Relaxed surfaces of Pd2H3 (R-3c)

Miller indices refer to the conventional cell with roughly a = 4.8 Å, c = 11.8 Å. A slab's termination, or an adsorbate's site, needn't be the most stable one. Unless it was free, the lattice is the bulk crystal's, which may come from another functional.

A (10-10) slab (48 H and 32 Pd atoms), relaxed in r2SCAN with the first 36 atoms held:
80
Lattice="4.8462 0 0 0 11.7769 0 0 0 24.5128" pbc="T T F"
Pd 0 1.518 10.158
H 1.361 2.944 10.158
Pd 0 4.371 10.158
Pd 0 7.406 10.158
H 3.485 8.833 10.158
Pd 0 10.259 10.158
H 3.104 4.907 10.378
H 1.742 10.795 10.378
H 4.165 2.944 11.337
H 0.681 8.833 11.337
Pd 2.423 0.445 11.557
Pd 2.423 3.481 11.557
H 1.062 4.907 11.557
Pd 2.423 6.333 11.557
Pd 2.423 9.369 11.557
H 3.784 10.795 11.557
H 0.681 0.981 11.777
H 4.165 6.87 11.777
H 3.104 4.907 12.736
H 1.742 10.795 12.736
H 3.485 0.981 12.956
Pd 0 2.408 12.956
Pd 0 5.443 12.956
H 1.361 6.87 12.956
Pd 0 8.296 12.956
Pd 0 11.332 12.956
H 1.742 2.944 13.176
H 3.104 8.833 13.176
H 0.681 0.981 14.135
H 4.165 6.87 14.135
Pd 2.423 1.518 14.355
H 3.784 2.944 14.355
Pd 2.423 4.371 14.355
Pd 2.423 7.406 14.355
H 1.062 8.833 14.355
Pd 2.423 10.259 14.355
H 1.068 1.819 7.301
H 3.772 4.677 7.323
H 3.779 7.707 7.301
H 1.074 10.566 7.323
H 3.734 1.629 7.38
H 1.064 4.646 7.392
H 1.112 7.517 7.38
H 3.782 10.534 7.392
Pd 0.017 0.232 7.641
Pd 4.779 3.179 7.605
Pd 4.829 6.121 7.641
Pd 0.067 9.067 7.605
Pd 2.375 1.777 8.579
Pd 2.422 4.708 8.613
Pd 2.471 7.666 8.579
Pd 2.424 10.596 8.613
H 1.424 0.323 8.702
H 3.393 3.245 8.711
H 3.422 6.211 8.702
H 1.453 9.134 8.711
H 3.202 0.976 9.971
H 1.645 6.865 9.971
H 0.778 4.912 14.541
H 4.068 10.8 14.541
H 0.97 2.643 15.801
H 3.847 5.566 15.811
H 3.876 8.532 15.801
H 0.999 11.454 15.811
Pd 4.845 1.181 15.899
Pd 4.799 4.111 15.934
Pd 0.001 7.069 15.899
Pd 0.048 10 15.934
Pd 2.356 2.71 16.908
Pd 2.44 5.656 16.872
Pd 2.49 8.598 16.908
Pd 2.406 11.545 16.872
H 3.487 1.243 17.121
H 1.311 4.26 17.132
H 1.359 7.131 17.121
H 3.536 10.148 17.132
H 1.349 1.211 17.19
H 3.491 4.07 17.212
H 3.497 7.099 17.19
H 1.356 9.958 17.212

A (21-31) slab (42 H and 28 Pd atoms), relaxed in r2SCAN with the first 26 atoms held:
70
Lattice="4.8207 0 0 2.3337 10.5354 0 0 0 25.3817" pbc="T T F"
Pd 3.595 6.952 10.535
H 4.098 5.21 10.823
Pd 5.918 8.563 10.916
Pd 3.57 10.278 11.321
H 3.056 3.097 11.415
Pd 3.559 1.354 11.702
H 2.347 7.514 11.759
H 1.688 4.965 11.856
H 5.416 9.993 11.953
Pd 1.21 3.069 12.107
H 4.757 7.445 12.051
H 1.713 1.326 12.395
Pd 3.534 4.68 12.488
Pd 6.006 6.395 12.893
H 3.005 9.749 12.987
H 4.782 3.63 13.331
Pd 3.508 8.006 13.274
H 4.124 1.082 13.428
H 3.031 6.11 13.526
H 2.372 3.561 13.623
Pd 5.98 9.721 13.68
H 6.483 7.978 13.967
Pd 1.149 0.797 14.06
Pd 3.621 2.512 14.466
H 5.441 5.865 14.559
Pd 1.123 4.123 14.846
H 5.146 4.964 6.937
H 2.367 6.148 7.264
H 4.899 7.657 7.49
H 1.556 2.864 7.725
Pd 1.805 4.573 7.729
Pd 4.192 6.015 7.883
H 3.498 4.369 8.137
H 2.125 9.333 8.124
H 4.921 1.356 8.173
Pd 6.468 7.529 8.224
H 2.288 0.304 8.289
Pd 3.965 9.183 8.533
H 3.33 7.448 8.742
Pd 3.945 0.202 9.006
Pd 1.428 1.861 9.101
H 3.224 1.739 9.727
Pd 3.701 3.545 9.819
H 5.908 7.046 9.87
H 0.433 0.724 10.131
H 5.52 3.349 10.134
H 4.278 8.962 10.239
Pd 5.942 5.269 10.26
H 5.261 2.113 15.143
Pd 3.597 5.806 15.122
H 4.019 7.726 15.248
H 4.285 10.351 15.251
H 3.631 4.029 15.512
Pd 5.838 7.53 15.562
H 6.315 9.336 15.655
Pd 3.29 9.214 16.28
Pd 3.261 0.337 16.376
H 1.389 3.627 16.64
Pd 0.753 1.892 16.849
H 0.097 0.235 17.093
Pd 3.071 3.546 17.157
H 6.041 6.706 17.245
H 4.619 9.719 17.208
H 2.594 1.742 17.258
Pd 5.347 5.06 17.498
Pd 2.913 6.502 17.653
H 3.163 8.211 17.657
H 4.64 3.418 17.892
H 2.351 4.927 18.117
H 4.393 6.111 18.445
